Relaxed crystal structures

Sr7Mg16PtP16 (Cm), relaxed in r2SCANh:
{"group": "Cm", "cell": {"a": 15.078, "b": 8.468, "c": 14.443, "beta": 90.5}, "sites": [["Sr", "2a", 0, 0, 0], ["Sr", "2a", 0.0001, 0, 0.4937], ["Sr", "2a", 0.4998, 0, 0.0015], ["Sr", "4b", 0.2393, 0.2544, 0.4995], ["Sr", "4b", 0.2499, 0.2516, 0.9992], ["Mg", "2a", 0.1568, 0, 0.8145], ["Mg", "2a", 0.1663, 0, 0.3117], ["Mg", "2a", 0.3139, 0, 0.6878], ["Mg", "2a", 0.3351, 0, 0.184], ["Mg", "2a", 0.6623, 0, 0.3165], ["Mg", "2a", 0.6706, 0, 0.8132], ["Mg", "2a", 0.8305, 0, 0.6804], ["Mg", "2a", 0.8315, 0, 0.1889], ["Mg", "4b", 0.08, 0.2639, 0.6815], ["Mg", "4b", 0.0844, 0.2485, 0.1849], ["Mg", "4b", 0.4172, 0.2373, 0.8116], ["Mg", "4b", 0.4233, 0.2488, 0.3192], ["Pt", "2a", 0.3959, 0, 0.5197], ["P", "2a", 0.1526, 0, 0.6343], ["P", "2a", 0.17, 0, 0.1295], ["P", "2a", 0.3264, 0, 0.867], ["P", "2a", 0.333, 0, 0.372], ["P", "2a", 0.6672, 0, 0.1312], ["P", "2a", 0.6716, 0, 0.6348], ["P", "2a", 0.8319, 0, 0.3686], ["P", "2a", 0.8395, 0, 0.8587], ["P", "4b", 0.0812, 0.2553, 0.8666], ["P", "4b", 0.0857, 0.2451, 0.3633], ["P", "4b", 0.4172, 0.2212, 0.6255], ["P", "4b", 0.4169, 0.251, 0.1343]]}

Sr7Mg16MnP16 (Cm), relaxed in r2SCANh:
{"group": "Cm", "cell": {"a": 14.869, "b": 8.547, "c": 14.358, "beta": 90.1}, "sites": [["Sr", "2a", 0, 0, 0], ["Sr", "2a", 0.0004, 0, 0.503], ["Sr", "2a", 0.5002, 0, 0.0001], ["Sr", "4b", 0.2502, 0.2493, 0.0006], ["Sr", "4b", 0.2544, 0.2472, 0.5013], ["Mg", "2a", 0.1667, 0, 0.3202], ["Mg", "2a", 0.1686, 0, 0.8127], ["Mg", "2a", 0.3323, 0, 0.1883], ["Mg", "2a", 0.3381, 0, 0.682], ["Mg", "2a", 0.6647, 0, 0.8129], ["Mg", "2a", 0.672, 0, 0.3157], ["Mg", "2a", 0.8339, 0, 0.6827], ["Mg", "2a", 0.8366, 0, 0.1876], ["Mg", "4b", 0.082, 0.2495, 0.6825], ["Mg", "4b", 0.0828, 0.2538, 0.1885], ["Mg", "4b", 0.4169, 0.2503, 0.8129], ["Mg", "4b", 0.4176, 0.2442, 0.3191], ["Mn", "2a", 0.5379, 0, 0.4903], ["P", "2a", 0.1645, 0, 0.1384], ["P", "2a", 0.1687, 0, 0.632], ["P", "2a", 0.333, 0, 0.3696], ["P", "2a", 0.3342, 0, 0.8675], ["P", "2a", 0.6619, 0, 0.6253], ["P", "2a", 0.6686, 0, 0.1344], ["P", "2a", 0.8315, 0, 0.8653], ["P", "2a", 0.8371, 0, 0.3689], ["P", "4b", 0.0828, 0.261, 0.3749], ["P", "4b", 0.0837, 0.2494, 0.8666], ["P", "4b", 0.4174, 0.2486, 0.1345], ["P", "4b", 0.418, 0.2497, 0.631]]}

Sr7Mg16CdP16 (Cm), relaxed in r2SCANh:
{"group": "Cm", "cell": {"a": 14.838, "b": 8.557, "c": 14.402, "beta": 90.02}, "sites": [["Sr", "2a", 0, 0, 0], ["Sr", "2a", 0.0006, 0, 0.4989], ["Sr", "2a", 0.5004, 0, 0.4991], ["Sr", "4b", 0.2481, 0.2516, 0.9993], ["Sr", "4b", 0.2503, 0.2504, 0.4993], ["Mg", "2a", 0.1656, 0, 0.1813], ["Mg", "2a", 0.1656, 0, 0.6863], ["Mg", "2a", 0.332, 0, 0.815], ["Mg", "2a", 0.3353, 0, 0.3123], ["Mg", "2a", 0.6638, 0, 0.1811], ["Mg", "2a", 0.6672, 0, 0.6867], ["Mg", "2a", 0.8325, 0, 0.3118], ["Mg", "2a", 0.8332, 0, 0.8175], ["Mg", "4b", 0.0833, 0.2508, 0.3117], ["Mg", "4b", 0.0832, 0.2539, 0.8169], ["Mg", "4b", 0.4178, 0.2475, 0.6864], ["Mg", "4b", 0.4176, 0.25, 0.1823], ["Cd", "2a", 0.4782, 0, 0.9964], ["P", "2a", 0.1656, 0, 0.8676], ["P", "2a", 0.1679, 0, 0.3632], ["P", "2a", 0.3328, 0, 0.6326], ["P", "2a", 0.3363, 0, 0.1279], ["P", "2a", 0.6664, 0, 0.8685], ["P", "2a", 0.6666, 0, 0.3658], ["P", "2a", 0.8325, 0, 0.1308], ["P", "2a", 0.835, 0, 0.6358], ["P", "4b", 0.082, 0.252, 0.1291], ["P", "4b", 0.0836, 0.2505, 0.6327], ["P", "4b", 0.4168, 0.2506, 0.3657], ["P", "4b", 0.4179, 0.2441, 0.8707]]}

Sr7Mg16CuP16 (Cm), relaxed in r2SCANh:
{"group": "Cm", "cell": {"a": 14.987, "b": 8.496, "c": 14.409, "beta": 90.55}, "sites": [["Sr", "2a", 0, 0, 0], ["Sr", "2a", 0.0003, 0, 0.5039], ["Sr", "2a", 0.5, 0, 0.5043], ["Sr", "4b", 0.2432, 0.2545, 0.0033], ["Sr", "4b", 0.2503, 0.2514, 0.5032], ["Mg", "2a", 0.16, 0, 0.3168], ["Mg", "2a", 0.1699, 0, 0.8181], ["Mg", "2a", 0.3212, 0, 0.1917], ["Mg", "2a", 0.3359, 0, 0.6907], ["Mg", "2a", 0.6625, 0, 0.8213], ["Mg", "2a", 0.6694, 0, 0.3162], ["Mg", "2a", 0.8322, 0, 0.6925], ["Mg", "2a", 0.8325, 0, 0.1853], ["Mg", "4b", 0.0792, 0.2618, 0.1831], ["Mg", "4b", 0.0847, 0.2477, 0.6898], ["Mg", "4b", 0.4167, 0.2445, 0.3153], ["Mg", "4b", 0.4222, 0.2469, 0.8241], ["Cu", "2a", 0.4067, 0, 0.0291], ["P", "2a", 0.1586, 0, 0.1361], ["P", "2a", 0.1707, 0, 0.6349], ["P", "2a", 0.3293, 0, 0.3705], ["P", "2a", 0.3368, 0, 0.8808], ["P", "2a", 0.6669, 0, 0.6358], ["P", "2a", 0.6706, 0, 0.1377], ["P", "2a", 0.8324, 0, 0.8723], ["P", "2a", 0.8366, 0, 0.3673], ["P", "4b", 0.0816, 0.2531, 0.3693], ["P", "4b", 0.0861, 0.2447, 0.8685], ["P", "4b", 0.4143, 0.2354, 0.1294], ["P", "4b", 0.4173, 0.2506, 0.6385]]}

Sr7Mg16CdP16 (P-3m1), relaxed in PBEsol:
{"group": "P-3m1", "cell": {"a": 8.527, "c": 14.238}, "sites": [["Sr", "1a", 0, 0, 0], ["Sr", "3e", 0.5, 0, 0], ["Sr", "3f", 0.5, 0, 0.5], ["Mg", "2d", "1/3", "2/3", 0.1866], ["Mg", "2d", "1/3", "2/3", 0.6807], ["Mg", "6i", 0.1656, 0.8344, 0.3179], ["Mg", "6i", 0.1656, 0.8344, 0.8131], ["Cd", "1b", 0, 0, 0.5], ["P", "2d", "1/3", "2/3", 0.3703], ["P", "2d", "1/3", "2/3", 0.8652], ["P", "6i", 0.1639, 0.8361, 0.6271], ["P", "6i", 0.1668, 0.8332, 0.1316]]}

Sr7Mg16PtP16 (Cm), relaxed in PBEsol:
{"group": "Cm", "cell": {"a": 15.009, "b": 8.454, "c": 14.249, "beta": 90.62}, "sites": [["Sr", "2a", 0, 0, 0], ["Sr", "2a", 0.0003, 0, 0.4942], ["Sr", "2a", 0.4997, 0, 0.0008], ["Sr", "4b", 0.2415, 0.2531, 0.499], ["Sr", "4b", 0.2499, 0.252, 0.999], ["Mg", "2a", 0.1575, 0, 0.8142], ["Mg", "2a", 0.1672, 0, 0.3135], ["Mg", "2a", 0.3152, 0, 0.6866], ["Mg", "2a", 0.3356, 0, 0.1838], ["Mg", "2a", 0.6621, 0, 0.3179], ["Mg", "2a", 0.67, 0, 0.8129], ["Mg", "2a", 0.8316, 0, 0.1881], ["Mg", "2a", 0.8322, 0, 0.6793], ["Mg", "4b", 0.0799, 0.2627, 0.6789], ["Mg", "4b", 0.0842, 0.2482, 0.1845], ["Mg", "4b", 0.4166, 0.2419, 0.8121], ["Mg", "4b", 0.4221, 0.2471, 0.3207], ["Pt", "2a", 0.4009, 0, 0.5245], ["P", "2a", 0.1543, 0, 0.6314], ["P", "2a", 0.1704, 0, 0.1279], ["P", "2a", 0.3276, 0, 0.8676], ["P", "2a", 0.3335, 0, 0.3747], ["P", "2a", 0.6669, 0, 0.1293], ["P", "2a", 0.6714, 0, 0.632], ["P", "2a", 0.8318, 0, 0.3703], ["P", "2a", 0.8377, 0, 0.863], ["P", "4b", 0.0809, 0.2545, 0.8676], ["P", "4b", 0.0854, 0.2453, 0.3658], ["P", "4b", 0.4165, 0.2299, 0.6226], ["P", "4b", 0.417, 0.2512, 0.132]]}

Sr7Mg16RhP16 (Cm), relaxed in PBEsol:
{"group": "Cm", "cell": {"a": 14.992, "b": 8.474, "c": 14.17, "beta": 90.8}, "sites": [["Sr", "2a", 0, 0, 0], ["Sr", "2a", 0.0008, 0, 0.4935], ["Sr", "2a", 0.4996, 0, 0.0001], ["Sr", "4b", 0.2431, 0.2515, 0.4991], ["Sr", "4b", 0.2495, 0.2517, 0.9986], ["Mg", "2a", 0.1576, 0, 0.8124], ["Mg", "2a", 0.1687, 0, 0.3161], ["Mg", "2a", 0.3161, 0, 0.6829], ["Mg", "2a", 0.3369, 0, 0.1847], ["Mg", "2a", 0.6623, 0, 0.319], ["Mg", "2a", 0.6687, 0, 0.8115], ["Mg", "2a", 0.8314, 0, 0.6784], ["Mg", "2a", 0.8317, 0, 0.1881], ["Mg", "4b", 0.0796, 0.2621, 0.6764], ["Mg", "4b", 0.0847, 0.2482, 0.1852], ["Mg", "4b", 0.4154, 0.2431, 0.8116], ["Mg", "4b", 0.4221, 0.2473, 0.3215], ["Rh", "2a", 0.4135, 0, 0.5292], ["P", "2a", 0.1547, 0, 0.6297], ["P", "2a", 0.1714, 0, 0.1294], ["P", "2a", 0.3277, 0, 0.8658], ["P", "2a", 0.3375, 0, 0.3824], ["P", "2a", 0.6668, 0, 0.1289], ["P", "2a", 0.6702, 0, 0.6297], ["P", "2a", 0.8323, 0, 0.3706], ["P", "2a", 0.8366, 0, 0.8629], ["P", "4b", 0.0801, 0.2537, 0.8661], ["P", "4b", 0.086, 0.2456, 0.3667], ["P", "4b", 0.4154, 0.2318, 0.6201], ["P", "4b", 0.417, 0.2509, 0.1322]]}

Sr7Mg16PdP16 (Cm), relaxed in r2SCANh:
{"group": "Cm", "cell": {"a": 15, "b": 8.524, "c": 14.378, "beta": 90.61}, "sites": [["Sr", "2a", 0, 0, 0], ["Sr", "2a", 0.0004, 0, 0.4939], ["Sr", "2a", 0.4999, 0, 0.0002], ["Sr", "4b", 0.2427, 0.2535, 0.498], ["Sr", "4b", 0.2495, 0.2516, 0.9989], ["Mg", "2a", 0.159, 0, 0.8121], ["Mg", "2a", 0.1678, 0, 0.3139], ["Mg", "2a", 0.3197, 0, 0.6852], ["Mg", "2a", 0.3364, 0, 0.1844], ["Mg", "2a", 0.6614, 0, 0.3175], ["Mg", "2a", 0.668, 0, 0.8117], ["Mg", "2a", 0.8304, 0, 0.681], ["Mg", "2a", 0.8317, 0, 0.1882], ["Mg", "4b", 0.0802, 0.2607, 0.6783], ["Mg", "4b", 0.0847, 0.2482, 0.1853], ["Mg", "4b", 0.4159, 0.2442, 0.8123], ["Mg", "4b", 0.4217, 0.248, 0.3197], ["Pd", "2a", 0.4141, 0, 0.5273], ["P", "2a", 0.1574, 0, 0.6315], ["P", "2a", 0.1709, 0, 0.1304], ["P", "2a", 0.3288, 0, 0.8649], ["P", "2a", 0.3367, 0, 0.3759], ["P", "2a", 0.6667, 0, 0.1308], ["P", "2a", 0.6696, 0, 0.6325], ["P", "2a", 0.832, 0, 0.3681], ["P", "2a", 0.8361, 0, 0.8622], ["P", "4b", 0.0807, 0.2529, 0.8647], ["P", "4b", 0.0857, 0.2449, 0.3638], ["P", "4b", 0.4148, 0.2378, 0.6253], ["P", "4b", 0.4168, 0.2507, 0.1336]]}

Sr7Mg16PdP16 (Cm), no spin, relaxed in r2SCANh:
{"group": "Cm", "cell": {"a": 15.03, "b": 8.478, "c": 14.454, "beta": 90.32}, "sites": [["Sr", "2a", 0, 0, 0], ["Sr", "2a", 0.0003, 0, 0.4932], ["Sr", "2a", 0.4997, 0, 0.0014], ["Sr", "4b", 0.241, 0.2534, 0.4982], ["Sr", "4b", 0.2498, 0.2513, 0.9994], ["Mg", "2a", 0.1581, 0, 0.8139], ["Mg", "2a", 0.1667, 0, 0.3114], ["Mg", "2a", 0.3165, 0, 0.6879], ["Mg", "2a", 0.3339, 0, 0.1849], ["Mg", "2a", 0.6619, 0, 0.3166], ["Mg", "2a", 0.6701, 0, 0.8127], ["Mg", "2a", 0.8306, 0, 0.681], ["Mg", "2a", 0.8316, 0, 0.1885], ["Mg", "4b", 0.0807, 0.2625, 0.6809], ["Mg", "4b", 0.0838, 0.2485, 0.1849], ["Mg", "4b", 0.4175, 0.239, 0.8119], ["Mg", "4b", 0.4221, 0.2474, 0.3187], ["Pd", "2a", 0.4044, 0, 0.5205], ["P", "2a", 0.1553, 0, 0.6331], ["P", "2a", 0.1689, 0, 0.1289], ["P", "2a", 0.3274, 0, 0.8668], ["P", "2a", 0.3324, 0, 0.371], ["P", "2a", 0.6669, 0, 0.1312], ["P", "2a", 0.6716, 0, 0.634], ["P", "2a", 0.8319, 0, 0.3681], ["P", "2a", 0.8389, 0, 0.8594], ["P", "4b", 0.0816, 0.2546, 0.866], ["P", "4b", 0.0851, 0.2454, 0.3636], ["P", "4b", 0.4169, 0.2256, 0.6266], ["P", "4b", 0.4165, 0.2507, 0.1337]]}

Sr7Mg16NiP16 (Cm), relaxed in r2SCANh:
{"group": "Cm", "cell": {"a": 14.961, "b": 8.527, "c": 14.356, "beta": 90.5}, "sites": [["Sr", "2a", 0, 0, 0], ["Sr", "2a", 0.0002, 0, 0.4939], ["Sr", "2a", 0.4999, 0, 0.0002], ["Sr", "4b", 0.2428, 0.2546, 0.4977], ["Sr", "4b", 0.2497, 0.2515, 0.999], ["Mg", "2a", 0.1593, 0, 0.8123], ["Mg", "2a", 0.1679, 0, 0.3152], ["Mg", "2a", 0.3208, 0, 0.6869], ["Mg", "2a", 0.3365, 0, 0.1853], ["Mg", "2a", 0.661, 0, 0.3175], ["Mg", "2a", 0.6688, 0, 0.8114], ["Mg", "2a", 0.8314, 0, 0.1882], ["Mg", "2a", 0.8318, 0, 0.6793], ["Mg", "4b", 0.0806, 0.261, 0.6787], ["Mg", "4b", 0.0845, 0.2482, 0.1859], ["Mg", "4b", 0.4163, 0.2432, 0.8113], ["Mg", "4b", 0.4207, 0.2493, 0.3193], ["Ni", "2a", 0.4228, 0, 0.5242], ["P", "2a", 0.1583, 0, 0.6311], ["P", "2a", 0.1708, 0, 0.1319], ["P", "2a", 0.3288, 0, 0.8659], ["P", "2a", 0.3389, 0, 0.3798], ["P", "2a", 0.6663, 0, 0.1311], ["P", "2a", 0.6698, 0, 0.632], ["P", "2a", 0.8315, 0, 0.3681], ["P", "2a", 0.837, 0, 0.8606], ["P", "4b", 0.0811, 0.253, 0.8646], ["P", "4b", 0.0849, 0.2455, 0.3649], ["P", "4b", 0.4146, 0.2325, 0.6234], ["P", "4b", 0.4167, 0.2506, 0.134]]}

Sr7Mg16CrP16 (C2/m), relaxed in r2SCANh:
{"group": "C2/m", "cell": {"a": 14.891, "b": 8.52, "c": 14.311, "beta": 90.66}, "sites": [["Sr", "2a", 0, 0, 0], ["Sr", "2b", 0, 0.5, 0], ["Sr", "2c", 0, 0, 0.5], ["Sr", "4e", 0.25, 0.25, 0], ["Sr", "4f", 0.25, 0.25, 0.5], ["Mg", "4i", 0.1625, 0, 0.6794], ["Mg", "4i", 0.1669, 0, 0.1877], ["Mg", "4i", 0.3298, 0, 0.8119], ["Mg", "4i", 0.3338, 0, 0.3184], ["Mg", "8j", 0.0801, 0.2541, 0.8108], ["Mg", "8j", 0.0858, 0.2552, 0.3186], ["Cr", "2d", 0, 0.5, 0.5], ["P", "4i", 0.1628, 0, 0.8617], ["P", "4i", 0.1672, 0, 0.3688], ["P", "4i", 0.3287, 0, 0.6305], ["P", "4i", 0.3334, 0, 0.1342], ["P", "8j", 0.0771, 0.2624, 0.624], ["P", "8j", 0.0847, 0.2512, 0.1337]]}

Sr7Mg16HgP16 (Cm), relaxed in r2SCANh:
{"group": "Cm", "cell": {"a": 14.907, "b": 8.565, "c": 14.487, "beta": 90.22}, "sites": [["Sr", "2a", 0, 0, 0], ["Sr", "2a", 0.0011, 0, 0.5043], ["Sr", "2a", 0.4998, 0, 0.0001], ["Sr", "4b", 0.2508, 0.2483, 0.0008], ["Sr", "4b", 0.2582, 0.244, 0.5024], ["Mg", "2a", 0.1693, 0, 0.8132], ["Mg", "2a", 0.1705, 0, 0.3176], ["Mg", "2a", 0.3327, 0, 0.1878], ["Mg", "2a", 0.3403, 0, 0.6833], ["Mg", "2a", 0.6641, 0, 0.8182], ["Mg", "2a", 0.6749, 0, 0.3103], ["Mg", "2a", 0.8371, 0, 0.6871], ["Mg", "2a", 0.8385, 0, 0.1869], ["Mg", "4b", 0.0815, 0.2492, 0.6844], ["Mg", "4b", 0.0832, 0.2541, 0.1857], ["Mg", "4b", 0.4164, 0.2509, 0.8147], ["Mg", "4b", 0.4184, 0.2428, 0.3186], ["Hg", "2a", 0.5738, 0, 0.4842], ["P", "2a", 0.1646, 0, 0.1371], ["P", "2a", 0.1694, 0, 0.633], ["P", "2a", 0.3327, 0, 0.3669], ["P", "2a", 0.3344, 0, 0.8685], ["P", "2a", 0.6669, 0, 0.6337], ["P", "2a", 0.6698, 0, 0.1326], ["P", "2a", 0.8308, 0, 0.8684], ["P", "2a", 0.8377, 0, 0.3685], ["P", "4b", 0.0837, 0.2485, 0.8679], ["P", "4b", 0.0852, 0.2546, 0.3693], ["P", "4b", 0.4174, 0.2535, 0.6357], ["P", "4b", 0.4178, 0.2483, 0.1344]]}

Sr7Mg16CdP16 (Cm), no spin, relaxed in r2SCANh:
{"group": "Cm", "cell": {"a": 14.841, "b": 8.557, "c": 14.401, "beta": 89.98}, "sites": [["Sr", "2a", 0, 0, 0], ["Sr", "2a", 0.0005, 0, 0.5011], ["Sr", "2a", 0.5001, 0, 0.0001], ["Sr", "4b", 0.2503, 0.2496, 0.0003], ["Sr", "4b", 0.2525, 0.2483, 0.5003], ["Mg", "2a", 0.1681, 0, 0.8129], ["Mg", "2a", 0.1673, 0, 0.3186], ["Mg", "2a", 0.3333, 0, 0.1878], ["Mg", "2a", 0.3368, 0, 0.6821], ["Mg", "2a", 0.6654, 0, 0.8134], ["Mg", "2a", 0.6686, 0, 0.316], ["Mg", "2a", 0.835, 0, 0.6824], ["Mg", "2a", 0.835, 0, 0.1874], ["Mg", "4b", 0.083, 0.25, 0.6834], ["Mg", "4b", 0.0827, 0.2526, 0.1875], ["Mg", "4b", 0.4173, 0.2492, 0.8127], ["Mg", "4b", 0.4173, 0.2461, 0.318], ["Cd", "2a", 0.5228, 0, 0.4977], ["P", "2a", 0.1655, 0, 0.1369], ["P", "2a", 0.1681, 0, 0.6319], ["P", "2a", 0.334, 0, 0.3695], ["P", "2a", 0.334, 0, 0.8669], ["P", "2a", 0.6644, 0, 0.6289], ["P", "2a", 0.6677, 0, 0.1336], ["P", "2a", 0.8327, 0, 0.8643], ["P", "2a", 0.8349, 0, 0.3686], ["P", "4b", 0.0837, 0.2495, 0.8668], ["P", "4b", 0.0826, 0.256, 0.3718], ["P", "4b", 0.4187, 0.2479, 0.6302], ["P", "4b", 0.4169, 0.2494, 0.1338]]}

Sr7Mg16NiP16 (Cm), relaxed in PBEsol:
{"group": "Cm", "cell": {"a": 14.964, "b": 8.471, "c": 14.177, "beta": 90.7}, "sites": [["Sr", "2a", 0, 0, 0], ["Sr", "2a", 0.0005, 0, 0.4939], ["Sr", "2a", 0.4996, 0, 0.0004], ["Sr", "4b", 0.243, 0.253, 0.4987], ["Sr", "4b", 0.2498, 0.2519, 0.9988], ["Mg", "2a", 0.1578, 0, 0.8129], ["Mg", "2a", 0.1697, 0, 0.3159], ["Mg", "2a", 0.3172, 0, 0.6854], ["Mg", "2a", 0.3363, 0, 0.1855], ["Mg", "2a", 0.6618, 0, 0.3188], ["Mg", "2a", 0.6696, 0, 0.8117], ["Mg", "2a", 0.8317, 0, 0.1882], ["Mg", "2a", 0.8332, 0, 0.678], ["Mg", "4b", 0.0793, 0.2634, 0.6766], ["Mg", "4b", 0.0847, 0.2476, 0.1853], ["Mg", "4b", 0.4159, 0.2428, 0.8112], ["Mg", "4b", 0.4221, 0.2471, 0.3218], ["Ni", "2a", 0.4082, 0, 0.5294], ["P", "2a", 0.1555, 0, 0.6297], ["P", "2a", 0.1711, 0, 0.1291], ["P", "2a", 0.3279, 0, 0.8672], ["P", "2a", 0.3384, 0, 0.3833], ["P", "2a", 0.6667, 0, 0.1293], ["P", "2a", 0.6713, 0, 0.6302], ["P", "2a", 0.8322, 0, 0.3707], ["P", "2a", 0.8372, 0, 0.8629], ["P", "4b", 0.0805, 0.254, 0.8662], ["P", "4b", 0.086, 0.2448, 0.3667], ["P", "4b", 0.4145, 0.2288, 0.6198], ["P", "4b", 0.4169, 0.2507, 0.1327]]}
